Relaxed structures: Pmn21 Cu2ZnSiS4(010) on R-3m Bi2Te2S(0001)

2 cells of Cu2ZnSiS4(010) on 6 of Bi2Te2S(0001), with [100] along [10-10]; the film is strained by +4.8% and +1.3% in the plane and −2.1% along its normal. The learned potential PET-MAD placed the film on the substrate, for up to three pairs of terminations. DFT then relaxed up to 6 Å on each side of the interface, with the rest of the substrate held and the rest of the film rigid, and the same atoms of each slab alone.

The interface (36 Bi, 24 Cu, 66 S, 12 Si, 36 Te and 12 Zn atoms), relaxed in r2SCAN+rVV10:
186
Lattice="0 7.3771 0 -12.7776 0 0 0 0 60.48" pbc="T T F"
Te -12.772 0.003 6.757
Te -8.512 0.003 6.757
Te -4.253 0.003 6.757
Te -10.642 3.692 6.757
Te -6.383 3.692 6.757
Te -2.124 3.692 6.757
Bi -10.643 1.235 8.529
Bi -6.384 1.235 8.529
Bi -2.124 1.235 8.529
Bi -12.772 4.924 8.529
Bi -8.513 4.924 8.529
Bi -4.254 4.924 8.529
S -12.773 2.462 10.271
S -8.514 2.462 10.271
S -4.254 2.462 10.271
S -10.643 6.15 10.271
S -6.384 6.15 10.271
S -2.125 6.15 10.271
Bi -8.518 0 11.995
Bi -4.259 0 11.995
Bi 0 0 11.995
Bi -10.648 3.689 11.995
Bi -6.389 3.689 11.995
Bi -2.13 3.689 11.995
Te -10.648 1.23 13.773
Te -6.389 1.23 13.773
Te -2.13 1.23 13.773
Te -8.518 4.918 13.773
Te -4.259 4.918 13.773
Te 0 4.918 13.773
Te -8.518 2.459 16.952
Te -4.259 2.459 16.952
Te 0 2.459 16.952
Te -10.648 6.148 16.952
Te -6.389 6.148 16.952
Te -2.13 6.148 16.952
Bi -8.518 0 18.729
Bi -4.259 0 18.729
Bi 0 0 18.729
Bi -10.648 3.689 18.729
Bi -6.389 3.689 18.729
Bi -2.13 3.689 18.729
S -10.648 1.23 20.459
S -6.389 1.23 20.459
S -2.13 1.23 20.459
S -8.518 4.918 20.459
S -4.259 4.918 20.459
S 0 4.918 20.459
Bi -8.518 2.459 22.189
Bi -4.259 2.459 22.189
Bi 0 2.459 22.189
Bi -10.648 6.148 22.189
Bi -6.389 6.148 22.189
Bi -2.13 6.148 22.189
Te -8.518 0 23.966
Te -4.259 0 23.966
Te 0 0 23.966
Te -10.648 3.689 23.966
Te -6.389 3.689 23.966
Te -2.13 3.689 23.966
Te -10.648 1.23 27.146
Te -6.389 1.23 27.146
Te -2.13 1.23 27.146
Te -8.518 4.918 27.146
Te -4.259 4.918 27.146
Te 0 4.918 27.146
Bi -8.518 2.459 28.923
Bi -4.259 2.459 28.923
Bi 0 2.459 28.923
Bi -10.648 6.148 28.923
Bi -6.389 6.148 28.923
Bi -2.13 6.148 28.923
S -10.672 3.675 30.641
S -6.373 3.7 30.636
S -12.764 0.014 30.654
S -2.127 3.672 30.654
S -8.517 7.369 30.665
S -4.279 7.372 30.657
Bi -10.645 1.216 32.394
Bi -6.392 1.232 32.396
Bi -2.142 1.213 32.376
Bi -8.532 4.901 32.354
Bi -4.255 4.902 32.38
Bi -0.004 4.92 32.388
Te -0.025 2.453 34.11
Te -10.628 6.127 34.141
Te -6.417 6.136 34.072
Te -4.241 2.446 34.172
Te -8.521 2.451 34.206
Te -2.133 6.133 34.182
S -12.463 0.5 37.074
S -6.071 0.526 37.109
S -12.461 4.411 37.079
S -6.073 4.387 37.107
Cu -8.245 0.572 37.556
Cu -1.855 0.552 37.553
Cu -8.247 4.342 37.557
Cu -1.854 4.361 37.552
S -9.529 6.146 37.955
S -3.158 6.145 37.973
Si -11.738 6.145 38.105
Si -5.361 6.145 38.112
Zn -11.729 2.455 38.18
S -9.295 2.457 38.205
Zn -5.313 2.457 38.223
S -2.887 2.456 38.185
S -12.438 6.146 40.138
Zn -8.454 6.146 40.075
S -6.058 6.145 40.143
Zn -2.059 6.146 40.082
Si -8.505 2.457 40.217
Si -2.107 2.457 40.205
S -12.718 2.457 40.316
S -6.337 2.457 40.34
Cu -11.596 0.624 41.192
Cu -5.205 0.62 41.193
S -9.289 0.706 41.221
S -2.897 0.71 41.215
S -9.29 4.209 41.219
S -2.897 4.204 41.214
Cu -11.597 4.29 41.193
Cu -5.205 4.293 41.194
S -12.485 0.51 43.332
S -6.097 0.51 43.332
S -12.486 4.403 43.334
S -6.097 4.403 43.334
Cu -8.426 0.62 43.372
Cu -2.037 0.62 43.372
Cu -8.431 4.291 43.37
Cu -2.042 4.291 43.37
Si -11.698 6.144 44.35
S -9.525 6.146 44.254
Si -5.31 6.144 44.35
S -3.136 6.146 44.254
Zn -11.702 2.456 44.46
S -9.287 2.456 44.466
Zn -5.313 2.456 44.46
S -2.898 2.456 44.466
S -12.481 6.146 46.344
S -6.093 6.146 46.344
Zn -8.504 6.146 46.356
Zn -2.116 6.146 46.356
Si -8.509 2.458 46.462
Si -2.12 2.458 46.462
S -12.724 2.458 46.56
S -6.335 2.458 46.56
Cu -11.622 0.605 47.442
Cu -5.233 0.605 47.442
Cu -11.623 4.313 47.441
Cu -5.234 4.313 47.441
S -9.292 0.714 47.481
S -2.903 0.714 47.481
S -9.294 4.2 47.48
S -2.905 4.2 47.48
S -12.479 0.526 49.59
S -6.09 0.526 49.59
Cu -8.403 0.617 49.62
Cu -2.014 0.617 49.62
Cu -8.405 4.301 49.616
Cu -2.016 4.301 49.616
S -12.48 4.397 49.59
S -6.091 4.397 49.59
S -9.517 6.148 50.479
S -3.128 6.148 50.479
Si -11.684 6.15 50.583
Si -5.295 6.15 50.583
Zn -11.644 2.461 50.737
S -9.245 2.46 50.693
Zn -5.255 2.461 50.737
S -2.856 2.46 50.693
S -12.473 6.149 52.586
S -6.084 6.149 52.586
Zn -8.529 6.153 52.62
Zn -2.14 6.153 52.62
Si -8.536 2.462 52.734
Si -2.148 2.462 52.734
S -12.729 2.459 52.871
S -6.34 2.459 52.871
Cu -11.393 0.671 53.14
Cu -5.004 0.671 53.14
Cu -11.396 4.248 53.136
Cu -5.008 4.248 53.136
S -9.266 4.204 53.745
S -2.877 4.204 53.745
S -9.264 0.722 53.751
S -2.875 0.722 53.751

The strained slab of Pmn21 Cu2ZnSiS4(010) alone (24 Cu, 48 S, 12 Si and 12 Zn atoms), relaxed in r2SCAN+rVV10:
96
Lattice="0 7.3771 0 -12.7776 0 0 0 0 30.24" pbc="T T F"
S -12.475 0.515 6.771
S -6.086 0.515 6.771
S -12.474 4.403 6.77
S -6.085 4.403 6.77
Cu -8.226 0.561 7.363
Cu -1.837 0.561 7.363
Cu -8.225 4.356 7.362
Cu -1.837 4.356 7.362
S -9.546 6.147 7.66
S -3.157 6.147 7.66
Si -11.754 6.147 7.792
Si -5.365 6.147 7.792
Zn -11.743 2.459 7.905
S -9.297 2.458 7.928
Zn -5.354 2.459 7.905
S -2.908 2.458 7.928
S -12.444 6.146 9.831
Zn -8.456 6.147 9.787
S -6.056 6.146 9.831
Zn -2.067 6.147 9.787
Si -8.509 2.458 9.939
Si -2.12 2.458 9.939
S -12.728 2.458 10.042
S -6.34 2.458 10.042
Cu -11.605 0.617 10.907
Cu -5.216 0.617 10.907
S -9.295 0.704 10.936
S -2.907 0.704 10.936
S -9.296 4.213 10.936
S -2.907 4.213 10.936
Cu -11.606 4.299 10.908
Cu -5.217 4.299 10.908
S -12.497 0.509 13.045
S -6.108 0.509 13.045
S -12.498 4.402 13.047
S -6.109 4.402 13.047
Cu -8.438 0.62 13.086
Cu -2.049 0.62 13.086
Cu -8.443 4.291 13.084
Cu -2.054 4.291 13.084
S -9.537 6.146 13.967
S -3.148 6.146 13.967
Si -11.71 6.144 14.063
Si -5.321 6.144 14.063
Zn -11.713 2.456 14.173
S -9.299 2.456 14.18
Zn -5.324 2.456 14.173
S -2.91 2.456 14.18
S -12.493 6.146 16.057
Zn -8.516 6.146 16.07
S -6.104 6.146 16.057
Zn -2.127 6.146 16.07
Si -8.521 2.457 16.175
Si -2.132 2.457 16.175
S -12.735 2.458 16.273
S -6.346 2.458 16.273
Cu -11.633 0.604 17.156
Cu -5.245 0.604 17.156
S -9.303 0.714 17.194
S -2.914 0.714 17.194
S -9.305 4.2 17.193
S -2.916 4.2 17.193
Cu -11.635 4.312 17.155
Cu -5.246 4.312 17.155
S -12.49 0.526 19.303
S -6.102 0.526 19.303
Cu -8.414 0.617 19.333
Cu -2.026 0.617 19.333
Cu -8.416 4.3 19.33
Cu -2.027 4.3 19.33
S -12.491 4.397 19.304
S -6.103 4.397 19.304
S -9.529 6.148 20.192
S -3.14 6.148 20.192
Si -11.696 6.149 20.297
Si -5.307 6.149 20.297
S -9.256 2.46 20.406
S -2.867 2.46 20.406
Zn -11.655 2.461 20.451
Zn -5.267 2.461 20.451
S -12.485 6.149 22.299
S -6.096 6.149 22.299
Zn -8.54 6.153 22.333
Zn -2.151 6.153 22.333
Si -8.548 2.462 22.448
Si -2.159 2.462 22.448
S -12.74 2.459 22.584
S -6.352 2.459 22.584
Cu -11.408 4.248 22.849
Cu -5.019 4.248 22.849
Cu -11.404 0.671 22.853
Cu -5.015 0.671 22.853
S -9.275 0.721 23.464
S -2.886 0.721 23.464
S -9.277 4.204 23.459
S -2.888 4.204 23.459
